Relaxed crystal structures

Bi7Ta3O18 (P1), relaxed in HSE06:
{"group": "P1", "cell": {"a": 6.665, "b": 7.607, "c": 16.87, "alpha": 103.03, "beta": 95.34, "gamma": 90.05}, "sites": [["Bi", "1a", 0, 0, 0], ["Bi", "1a", 0.0023, 0.4824, 0.9806], ["Bi", "1a", 0.1239, 0.0312, 0.584], ["Bi", "1a", 0.1355, 0.5461, 0.6292], ["Bi", "1a", 0.3094, 0.9083, 0.8033], ["Bi", "1a", 0.3527, 0.3914, 0.8032], ["Bi", "1a", 0.4635, 0.7628, 0.0247], ["Bi", "1a", 0.468, 0.2585, 0.0255], ["Bi", "1a", 0.6113, 0.8075, 0.618], ["Bi", "1a", 0.6236, 0.3002, 0.597], ["Bi", "1a", 0.6788, 0.1005, 0.2044], ["Bi", "1a", 0.7243, 0.5956, 0.1921], ["Bi", "1a", 0.8895, 0.7055, 0.4172], ["Bi", "1a", 0.9432, 0.2226, 0.4127], ["Ta", "1a", 0.1938, 0.8457, 0.1925], ["Ta", "1a", 0.1982, 0.3443, 0.1952], ["Ta", "1a", 0.407, 0.4651, 0.4224], ["Ta", "1a", 0.4149, 0.961, 0.417], ["Ta", "1a", 0.8279, 0.6495, 0.7976], ["Ta", "1a", 0.8365, 0.1443, 0.7941], ["O", "1a", 0.1242, 0.5802, 0.7637], ["O", "1a", 0.1302, 0.1771, 0.7804], ["O", "1a", 0.1082, 0.5071, 0.4362], ["O", "1a", 0.1155, 0.9287, 0.4485], ["O", "1a", 0.1359, 0.5991, 0.2019], ["O", "1a", 0.1618, 0.3165, 0.0656], ["O", "1a", 0.1647, 0.7448, 0.0666], ["O", "1a", 0.2427, 0.0818, 0.1673], ["O", "1a", 0.2973, 0.8176, 0.6728], ["O", "1a", 0.2986, 0.9256, 0.3043], ["O", "1a", 0.3049, 0.9858, 0.9718], ["O", "1a", 0.3157, 0.377, 0.3031], ["O", "1a", 0.3036, 0.4693, 0.9391], ["O", "1a", 0.341, 0.3382, 0.6564], ["O", "1a", 0.3478, 0.2223, 0.4409], ["O", "1a", 0.4482, 0.9832, 0.5422], ["O", "1a", 0.4506, 0.5667, 0.5418], ["O", "1a", 0.4626, 0.704, 0.4041], ["O", "1a", 0.4912, 0.3688, 0.162], ["O", "1a", 0.4913, 0.7915, 0.1639], ["O", "1a", 0.5517, 0.1033, 0.8068], ["O", "1a", 0.5572, 0.7065, 0.8111], ["O", "1a", 0.6378, 0.0389, 0.0786], ["O", "1a", 0.6848, 0.0111, 0.4087], ["O", "1a", 0.6909, 0.4117, 0.4158], ["O", "1a", 0.7269, 0.5328, 0.069], ["O", "1a", 0.7698, 0.5451, 0.675], ["O", "1a", 0.7688, 0.1424, 0.6777], ["O", "1a", 0.8064, 0.4123, 0.8245], ["O", "1a", 0.8788, 0.7894, 0.5422], ["O", "1a", 0.8867, 0.8843, 0.7685], ["O", "1a", 0.9151, 0.1651, 0.9142], ["O", "1a", 0.9132, 0.8944, 0.1992], ["O", "1a", 0.9175, 0.3014, 0.2034], ["O", "1a", 0.9406, 0.7486, 0.9091], ["O", "1a", 0.97, 0.2555, 0.5386]]}
